Relaxed surfaces of Ni5Pt3 (R-3m)

Miller indices refer to the conventional cell with roughly a = 5.2 Å, c = 50.9 Å. A slab's termination, or an adsorbate's site, needn't be the most stable one. Unless it was free, the lattice is the bulk crystal's, which may come from another functional.

A (0001) slab (20 Ni and 12 Pt atoms, net moment 21 μB), relaxed in r2SCAN:
32
Lattice="5.2414 0 0 -2.6207 4.5392 0 0 0 28.8582" pbc="T T F"
Pt -1.302 2.274 7.118
Pt 1.302 2.274 7.118
Pt 0 4.53 7.118
Ni 0 0 7.172
Ni 0 1.456 9.27
Ni -1.36 3.811 9.27
Ni 1.36 3.811 9.27
Pt 2.621 1.513 9.358
Ni 1.296 0.748 11.342
Ni 3.945 0.748 11.342
Pt 0 3.026 11.309
Ni 2.621 3.042 11.342
Pt 0 0 13.398
Ni -1.306 2.272 13.399
Ni 1.306 2.272 13.399
Ni 0 4.535 13.399
Ni 0 1.518 15.459
Pt 2.621 1.513 15.461
Ni -1.306 3.78 15.459
Ni 1.306 3.78 15.459
Ni 1.324 0.765 17.516
Ni 3.917 0.765 17.516
Pt 0 3.026 17.549
Ni 2.621 3.01 17.516
Pt 0 0 19.5
Ni 2.621 0.058 19.589
Ni 1.36 2.241 19.589
Ni 3.881 2.241 19.589
Pt 0 1.522 21.74
Ni 2.621 1.513 21.686
Pt -1.302 3.778 21.74
Pt 1.302 3.778 21.74
